Relaxed surfaces of Co2OsGe4 (I41/a)

Miller indices refer to the conventional cell with roughly a = 5.5 Å, c = 13.4 Å. A slab's termination, or an adsorbate's site, needn't be the most stable one. Unless it was free, the lattice is the bulk crystal's, which may come from another functional.

A (103) slab (12 Co, 24 Ge and 6 Os atoms), relaxed in r2SCAN:
42
Lattice="5.4501 0 0 -2.7251 10.5985 0 0 0 24.4435" pbc="T T F"
Ge -0.182 8.618 7.428
Ge 2.655 1.523 7.451
Ge 0.198 5.479 7.974
Co 1.229 10.287 8.229
Ge -0.435 1.749 8.423
Os 1.348 3.34 8.404
Co -1.415 6.994 8.639
Co 4.099 3.878 8.901
Os 1.309 7.621 9.151
Ge -2.243 9.118 9.181
Co 1.405 0.616 9.364
Ge 2.449 5.449 9.401
Ge 2.544 2.488 10.321
Ge 0.506 9.955 10.317
Ge 0.148 4.16 10.633
Ge -0.547 7.296 10.751
Ge 0.212 1.169 11.332
Co 1.354 5.982 11.552
Ge 2.181 8.104 11.794
Os -1.375 9.649 11.842
Co 4.103 2.743 11.969
Co 1.347 10.223 12.475
Os 1.375 3.317 12.601
Ge 3.27 4.862 12.65
Co -1.354 6.984 12.892
Ge 2.513 1.199 13.112
Ge 0.547 5.67 13.692
Ge -0.148 8.806 13.81
Ge -0.506 3.011 14.127
Ge -2.544 10.478 14.123
Ge 3.001 7.517 15.042
Co 1.32 1.751 15.079
Ge 2.243 3.848 15.263
Os -1.309 5.345 15.293
Co 1.352 9.088 15.543
Co 1.415 5.972 15.804
Ge 3.16 0.619 16.021
Os -1.348 9.626 16.04
Co 4.221 2.679 16.215
Ge -0.198 7.487 16.47
Ge 0.07 0.845 16.992
Ge 0.182 4.347 17.015

A (123) slab (20 Co, 40 Ge and 10 Os atoms), relaxed in r2SCAN:
70
Lattice="7.7682 0 0 -1.9119 12.0359 0 0 0 24.3528" pbc="T T F"
Ge 1.401 4.754 7.378
Ge -0.046 6.811 7.513
Ge 2.266 10.852 7.586
Ge 3.403 2.179 7.656
Co 1.166 2.601 7.814
Co 2.616 6.612 7.813
Os 4.832 10.768 7.779
Ge 1.044 0.186 8.093
Co 6.786 4.743 8.072
Ge 3.707 8.631 8.095
Os 1.075 8.827 8.227
Ge 4.507 5.391 8.3
Co 5.034 0.759 8.367
Ge 6.765 2.292 8.461
Ge -1.027 9.65 9.097
Os 4.822 3.292 9.628
Co 0.749 11.241 9.57
Ge 2.161 3.465 9.75
Ge 1.617 7.085 9.871
Co -0.716 7.288 9.873
Ge 4.658 11.831 9.887
Co 4.69 9.39 10.189
Ge 3.713 1.127 10.306
Os 0.964 1.349 10.313
Ge -0.713 4.868 10.282
Co 3.168 5.452 10.399
Ge 2.343 9.752 10.4
Ge 4.921 7.026 10.71
Ge 6.799 2.295 11.437
Co 0.81 3.837 11.76
Ge -0.299 11.572 11.793
Ge 4.678 4.397 11.872
Os 2.968 7.89 11.921
Ge 0.119 8.174 11.878
Co 5.123 11.908 12.105
Co 4.678 1.988 12.248
Os -0.935 6.007 12.432
Ge 1.913 5.723 12.475
Ge 5.123 9.499 12.481
Ge 2.332 2.325 12.56
Co 1.223 10.059 12.593
Ge 3.002 11.601 12.915
Ge 4.88 6.871 13.643
Os 2.98 0.512 14.04
Ge 0.231 0.733 14.047
Ge -0.31 4.144 13.953
Co -1.135 8.444 13.954
Ge 2.746 9.028 14.07
Co 5.111 4.506 14.164
Ge 5.143 2.065 14.466
Co 2.748 6.608 14.48
Ge 0.416 6.812 14.482
Ge -0.128 10.432 14.603
Os 4.979 10.604 14.725
Co 1.283 2.655 14.783
Ge 3.06 4.246 15.255
Ge 3.035 11.605 15.892
Co 6.678 1.102 15.986
Os 0.958 5.069 16.126
Ge 5.294 8.506 16.053
Ge 2.9 1.675 16.26
Ge 6.094 5.266 16.258
Co 3.015 9.154 16.281
Co -0.584 7.285 16.539
Co 0.866 11.296 16.539
Os 4.969 3.129 16.574
Ge -1.37 11.718 16.697
Ge -0.234 3.045 16.767
Ge 2.078 7.085 16.84
Ge 0.631 9.143 16.975

A (112) slab (16 Co, 32 Ge and 8 Os atoms), relaxed in r2SCAN:
56
Lattice="7.7076 0 0 0 7.7682 0 0 0 27.1703" pbc="T T F"
Ge 7.098 4.195 7.427
Ge 2.976 5.054 7.352
Co 4.814 3.726 7.493
Co 2.998 7.468 7.69
Ge 4.341 1.53 7.779
Ge 1.144 0.823 8.364
Os 6.7 2.008 8.538
Os 0.923 5.858 8.496
Ge 6.607 7.194 8.66
Ge 5.265 4.306 9.562
Ge 3.047 6.478 9.734
Co 4.812 0.223 9.806
Co 2.877 4.128 9.775
Ge 0.478 3.896 9.875
Ge 3.414 2.003 10.511
Co 0.966 1.787 10.639
Co 6.761 5.675 10.695
Ge 6.215 1.802 10.918
Ge 0.683 7.251 10.973
Os 2.889 0.044 11.92
Os 4.832 3.909 11.919
Ge 5.075 6.68 11.888
Ge 2.618 4.987 11.962
Ge 1.483 2.203 12.855
Ge 6.991 4.536 12.883
Co 6.754 2.191 13.137
Co 0.963 6.081 13.135
Ge 4.287 1.949 13.28
Ge 7.274 0.084 13.891
Co 2.891 3.72 14.035
Co 4.808 7.61 14.033
Ge 4.57 5.265 14.287
Ge 2.371 7.598 14.315
Ge 1.236 4.814 15.208
Os 0.965 1.989 15.251
Ge 6.486 3.121 15.282
Os 6.73 5.892 15.251
Ge 3.171 2.55 16.197
Ge 5.347 0.23 16.252
Co 2.888 0.246 16.531
Co 4.8 4.126 16.475
Ge 0.439 0.03 16.659
Ge 3.375 5.905 17.295
Co 6.75 1.81 17.364
Ge 0.807 3.323 17.437
Co 0.977 5.673 17.396
Ge 6.297 5.495 17.608
Ge 4.955 2.607 18.51
Os 4.862 0.025 18.633
Os 2.931 3.942 18.674
Ge 2.71 1.21 18.806
Ge 7.221 0.502 19.391
Co 0.855 2.333 19.48
Ge 4.463 5.606 19.743
Co 6.748 6.075 19.678
Ge 0.878 4.747 19.818

A (211) slab (20 Co, 40 Ge and 10 Os atoms), relaxed in r2SCAN:
70
Lattice="7.7682 0 0 2.0326 10.7528 0 0 0 26.6565" pbc="T T F"
Ge 2.926 10.349 7.8
Ge 6.461 3.026 7.867
Ge 7.605 6.857 8.054
Os 0.849 1.97 8.335
Co 5.282 6.713 8.32
Ge 3.413 1.93 8.44
Ge 6.067 9.025 8.553
Ge 2.21 4.263 8.768
Ge 3.094 7.387 8.815
Os 8.862 8.867 8.827
Co 4.634 3.776 9.021
Co 6.955 4.881 9.092
Ge 6.665 0.517 9.244
Co 2.657 0.024 9.482
Co 1.264 6.203 9.846
Ge 5.053 5.651 10.347
Co 6.991 2.454 10.453
Ge 1.573 1.986 10.639
Os 4.945 8.131 10.64
Ge 2.973 9.598 10.611
Ge 7.626 8.022 10.781
Ge 8.074 4.469 11.094
Os 2.933 4.316 11.21
Ge 6.246 10.501 11.187
Ge 4.903 2.871 11.277
Co 8.6 10.115 11.347
Ge 2.737 6.756 11.577
Co 6.661 6.294 11.978
Co 3.135 1.688 12.3
Ge 7.02 1.247 12.624
Co 3.2 8.604 12.872
Ge 5.557 8.267 12.992
Os 6.844 3.657 13.082
Ge 4.905 5.155 13.088
Ge 1.843 3.536 13.278
Ge 4.134 10.702 13.379
Ge 8.841 9.083 13.569
Os 6.902 10.581 13.575
Ge 8.188 5.971 13.664
Co 2.777 5.634 13.785
Ge 4.693 2.238 14.032
Co 0.809 1.797 14.356
Co 7.084 7.944 14.679
Ge 3.24 7.482 15.079
Co 5.146 4.123 15.31
Ge 6.81 0.614 15.38
Os 3.044 9.922 15.447
Ge 7.499 3.737 15.47
Ge 5.671 9.769 15.562
Ge 6.12 6.216 15.876
Ge 2.372 1.5 16.017
Ge 3.004 4.64 16.046
Os 8.801 6.107 16.017
Co 4.722 1.031 16.204
Ge 8.693 8.587 16.309
Co 4.713 8.035 16.81
Co 1.287 3.462 17.174
Ge 5.047 2.968 17.413
Co 6.79 9.357 17.565
Co 9.111 10.462 17.635
Os 4.884 5.371 17.83
Ge 2.884 6.851 17.841
Ge 3.767 9.975 17.888
Ge 7.678 5.213 18.103
Ge 0.531 1.555 18.216
Os 3.096 1.516 18.322
Co 8.464 7.525 18.336
Ge 6.14 7.381 18.602
Ge 5.252 0.459 18.79
Ge 3.051 3.889 18.856
